Relaxed crystal structures

K2MnF4 (I4/mmm), relaxed in r2SCAN+U+rVV10:
{"group": "I4/mmm", "cell": {"a": 4.149, "c": 13.138}, "sites": [["K", "4e", 0, 0, 0.3546], ["Mn", "2a", 0, 0, 0], ["F", "4c", 0, 0.5, 0], ["F", "4e", 0, 0, 0.1604]]}

CsMnF4 (P4/mbm), relaxed in r2SCAN+U+rVV10:
{"group": "P4/mbm", "cell": {"a": 5.642, "c": 6.271}, "sites": [["Mn", "2d", 0, 0.5, 0], ["Cs", "2b", 0, 0, 0.5], ["F", "4g", 0.2348, 0.7348, 0], ["F", "4f", 0, 0.5, 0.2921]]}

AgMnF4 (C2/m), relaxed in r2SCAN+U+rVV10:
{"group": "C2/m", "cell": {"a": 7.296, "b": 7.249, "c": 3.176, "beta": 91.47}, "sites": [["Mn", "2a", 0, 0, 0], ["Ag", "2d", 0, 0.5, 0.5], ["F", "4i", 0.1752, 0, 0.567], ["F", "4g", 0, 0.2526, 0]]}

MnSbF8 (C2/m), relaxed in r2SCAN+U+rVV10:
{"group": "C2/m", "cell": {"a": 9.371, "b": 5.765, "c": 4.697, "beta": 91.02}, "sites": [["Mn", "2a", 0, 0, 0], ["Sb", "2d", 0, 0.5, 0.5], ["F", "4i", 0.1531, 0, 0.2209], ["F", "4i", 0.3373, 0, 0.7167], ["F", "8j", 0.08, 0.2644, 0.7471]]}

Cs2MnF5 (Cmc21), relaxed in r2SCAN+U+rVV10:
{"group": "Cmc2_1", "cell": {"a": 8.861, "b": 12.368, "c": 6.121}, "sites": [["Cs", "8b", 0.2484, 0.3596, 0.25], ["Mn", "4a", 0, 0.1149, 0.2569], ["F", "4a", 0, 0.0051, 0.4731], ["F", "4a", 0, 0.2187, 0.0373], ["F", "4a", 0, 0.2331, 0.4844], ["F", "8b", 0.2086, 0.1074, 0.2475]]}

Fr2MnF5 (Cmc21), relaxed in r2SCAN+U+rVV10:
{"group": "Cmc2_1", "cell": {"a": 9.03, "b": 12.662, "c": 6.206}, "sites": [["Fr", "8b", 0.2458, 0.3606, 0.25], ["Mn", "4a", 0, 0.113, 0.258], ["F", "4a", 0, 0.0058, 0.471], ["F", "4a", 0, 0.2134, 0.0397], ["F", "4a", 0, 0.2285, 0.4832], ["F", "8b", 0.2048, 0.1062, 0.2478]]}

Rb3Mn2F9 (C2), relaxed in r2SCAN+U+rVV10:
{"group": "C2", "cell": {"a": 9.992, "b": 5.937, "c": 7.448, "beta": 88.55}, "sites": [["Rb", "2a", 0, 0, 0], ["Rb", "4c", 0.6687, 0.014, 0.3667], ["Mn", "4c", 0.3357, 0.0092, 0.1573], ["F", "2a", 0, 0.4935, 0], ["F", "4c", 0.259, 0.2193, 0.0009], ["F", "4c", 0.1799, 0.0013, 0.293], ["F", "4c", 0.4074, 0.7887, 0.2929], ["F", "4c", 0.4154, 0.2457, 0.301]]}

CsMnF4 (R-3), relaxed in r2SCAN+U+rVV10:
{"group": "R-3", "cell": {"a": 12.117, "c": 7.548}, "sites": [["Mn", "9e", 0.5, 0, 0], ["Cs", "9d", 0.5, 0, 0.5], ["F", "18f", 0.0192, 0.2604, 0.477], ["F", "18f", 0.0966, 0.1973, 0.1884]]}

TlMnF4 (C2/c), relaxed in r2SCAN+U+rVV10:
{"group": "I2/a", "cell": {"a": 5.539, "b": 5.197, "c": 12.331, "beta": 96.15}, "sites": [["Mn", "4d", 0.25, 0.25, 0.25], ["Tl", "4e", 0.25, 0.7861, 0], ["F", "8f", 0.4409, 0.5404, 0.2905], ["F", "8f", 0.2988, 0.1397, 0.392]]}

Cs3Mn2F9 (Cm), relaxed in r2SCAN+U+rVV10:
{"group": "Cm", "cell": {"a": 10.934, "b": 6.285, "c": 8.391, "beta": 117.01}, "sites": [["Cs", "2a", 0, 0, 0], ["Cs", "2a", 0.2166, 0, 0.6405], ["Cs", "2a", 0.4489, 0, 0.3457], ["Mn", "2a", 0.6193, 0, 0.8336], ["Mn", "2a", 0.7306, 0, 0.2223], ["F", "2a", 0.5449, 0, 0.0581], ["F", "2a", 0.7205, 0, 0.691], ["F", "2a", 0.9153, 0, 0.3383], ["F", "4b", 0.2064, 0.2463, 0.3239], ["F", "4b", 0.2357, 0.2998, 0.0079], ["F", "4b", 0.4984, 0.2086, 0.7068]]}
